Relaxed structures from a DFT study of CHCC adsorbed on Co(0001)

They can include metastable forms and reference structures, such as a clean host or a free molecule. Learned potentials proposed many of the starting structures, and made any amorphous part.

A slab (C3Co64H, net moment 102.5 μB), relaxed in rev-vdW-DF2 with the first 32 atoms held:
68
Lattice="9.913 0 0 -4.9565 8.5849 0 0 0 22.5" pbc="T T F"
Co 0 1.431 6
Co 2.478 1.431 6
Co 4.957 1.431 6
Co 7.435 1.431 6
Co -1.239 3.577 6
Co 1.239 3.577 6
Co 3.717 3.577 6
Co 6.196 3.577 6
Co -2.478 5.723 6
Co 0 5.723 6
Co 2.478 5.723 6
Co 4.957 5.723 6
Co -3.717 7.87 6
Co -1.239 7.87 6
Co 1.239 7.87 6
Co 3.717 7.87 6
Co 1.239 0.715 8.001
Co 3.717 0.715 8.001
Co 6.196 0.715 8.001
Co 8.674 0.715 8.001
Co 0 2.862 8.001
Co 2.478 2.862 8.001
Co 4.957 2.862 8.001
Co 7.435 2.862 8.001
Co -1.239 5.008 8.001
Co 1.239 5.008 8.001
Co 3.717 5.008 8.001
Co 6.196 5.008 8.001
Co -2.478 7.154 8.001
Co 0 7.154 8.001
Co 2.478 7.154 8.001
Co 4.957 7.154 8.001
Co 2.505 1.435 10.011
Co 4.97 1.429 10.031
Co 7.447 1.427 10.046
Co -1.236 3.573 10.04
Co 1.237 3.565 10.041
Co 3.726 3.58 10.027
Co 6.204 3.576 10.04
Co -2.474 5.728 10.041
Co 0.003 5.719 10.033
Co 2.483 5.721 10.027
Co 4.969 5.72 10.031
Co -3.704 7.868 10.047
Co -1.243 7.863 10.044
Co 1.24 7.868 10.03
Co 3.723 7.878 10.043
Co 0.003 1.423 10.063
Co 3.757 0.719 11.964
Co 6.202 0.707 11.974
Co 1.339 0.819 12.021
Co -0.015 2.873 12.03
Co 2.505 2.89 11.957
Co 4.956 2.861 11.971
Co 7.419 2.867 11.975
Co -1.236 5.003 11.967
Co 1.236 4.999 11.966
Co 3.714 5.012 11.964
Co 6.196 4.988 11.98
Co -0.005 7.146 11.97
Co 2.45 7.143 11.962
Co 4.881 7.099 12.012
Co 8.61 0.708 12.084
Co -2.439 7.119 12.076
C -3.708 7.76 13.239
C 0.246 0.069 13.468
C -0.074 1.426 13.461
H -0.075 2.047 14.369

A slab (C3Co64H, net moment 102.5 μB), relaxed in rev-vdW-DF2 with the first 32 atoms held:
68
Lattice="9.913 0 0 -4.9565 8.5849 0 0 0 22.5" pbc="T T F"
Co 0 1.431 6
Co 2.478 1.431 6
Co 4.957 1.431 6
Co 7.435 1.431 6
Co -1.239 3.577 6
Co 1.239 3.577 6
Co 3.717 3.577 6
Co 6.196 3.577 6
Co -2.478 5.723 6
Co 0 5.723 6
Co 2.478 5.723 6
Co 4.957 5.723 6
Co -3.717 7.87 6
Co -1.239 7.87 6
Co 1.239 7.87 6
Co 3.717 7.87 6
Co 1.239 0.715 8.001
Co 3.717 0.715 8.001
Co 6.196 0.715 8.001
Co 8.674 0.715 8.001
Co 0 2.862 8.001
Co 2.478 2.862 8.001
Co 4.957 2.862 8.001
Co 7.435 2.862 8.001
Co -1.239 5.008 8.001
Co 1.239 5.008 8.001
Co 3.717 5.008 8.001
Co 6.196 5.008 8.001
Co -2.478 7.154 8.001
Co 0 7.154 8.001
Co 2.478 7.154 8.001
Co 4.957 7.154 8.001
Co 0.012 1.427 10.031
Co 2.482 1.435 10.042
Co 4.96 1.427 10.033
Co 7.439 1.428 10.027
Co -1.234 3.586 10.043
Co 1.253 3.575 10.047
Co 3.713 3.571 10.044
Co 6.197 3.576 10.031
Co -2.466 5.72 10.046
Co 2.505 5.727 10.011
Co 4.97 5.722 10.031
Co -3.709 7.868 10.04
Co -1.235 7.865 10.041
Co 1.237 7.858 10.041
Co 3.726 7.873 10.027
Co 0.003 5.715 10.063
Co 1.24 0.696 11.98
Co 3.72 0.71 11.967
Co 6.192 0.707 11.966
Co 8.671 0.72 11.964
Co -0.075 2.806 12.012
Co 4.952 2.854 11.97
Co 7.407 2.85 11.963
Co 3.757 5.012 11.963
Co 6.203 5 11.974
Co 1.339 5.111 12.021
Co -2.494 7.159 11.975
Co -0.014 7.165 12.03
Co 2.505 7.183 11.957
Co 4.956 7.154 11.971
Co 2.518 2.826 12.076
Co -1.303 5 12.084
C 1.249 3.467 13.238
C 0.246 4.361 13.466
C -0.072 5.719 13.46
H -0.069 6.338 14.368

A slab (C3Co64H, net moment 103 μB), relaxed in rev-vdW-DF2 with the first 32 atoms held:
68
Lattice="9.913 0 0 -4.9565 8.5849 0 0 0 22.5" pbc="T T F"
Co 0 1.431 6
Co 2.478 1.431 6
Co 4.957 1.431 6
Co 7.435 1.431 6
Co -1.239 3.577 6
Co 1.239 3.577 6
Co 3.717 3.577 6
Co 6.196 3.577 6
Co -2.478 5.723 6
Co 0 5.723 6
Co 2.478 5.723 6
Co 4.957 5.723 6
Co -3.717 7.87 6
Co -1.239 7.87 6
Co 1.239 7.87 6
Co 3.717 7.87 6
Co 1.239 0.715 8.001
Co 3.717 0.715 8.001
Co 6.196 0.715 8.001
Co 8.674 0.715 8.001
Co 0 2.862 8.001
Co 2.478 2.862 8.001
Co 4.957 2.862 8.001
Co 7.435 2.862 8.001
Co -1.239 5.008 8.001
Co 1.239 5.008 8.001
Co 3.717 5.008 8.001
Co 6.196 5.008 8.001
Co -2.478 7.154 8.001
Co 0 7.154 8.001
Co 2.478 7.154 8.001
Co 4.957 7.154 8.001
Co 0.01 1.434 10.02
Co 2.48 1.424 10.049
Co 7.445 1.433 10.03
Co -1.241 3.579 10.035
Co 1.236 3.574 10.009
Co 6.197 3.576 10.028
Co -2.477 5.729 10.042
Co 0.006 5.717 10.028
Co 2.484 5.718 10.031
Co 4.959 5.722 10.033
Co -1.24 7.856 10.038
Co 1.243 7.869 10.026
Co 3.722 7.87 10.033
Co 4.969 1.442 10.054
Co 3.725 3.569 10.062
Co -3.714 7.878 10.065
Co 3.843 0.614 12.026
Co 6.246 0.698 11.973
Co 8.691 0.71 11.967
Co -0.015 2.859 11.958
Co 2.422 2.895 12.025
Co 7.434 2.857 11.97
Co -1.24 5.009 11.969
Co 1.246 4.991 11.958
Co 3.716 5.019 11.985
Co 6.195 5.013 11.966
Co 0.031 7.115 11.964
Co 2.482 7.146 11.965
Co 4.937 7.142 11.975
Co -2.494 7.157 12.044
Co 1.19 0.702 12.079
Co 4.989 2.893 12.09
C 3.752 2.265 13.296
C 2.385 0.016 13.494
C 2.764 1.357 13.487
H -2.594 7.99 14.407
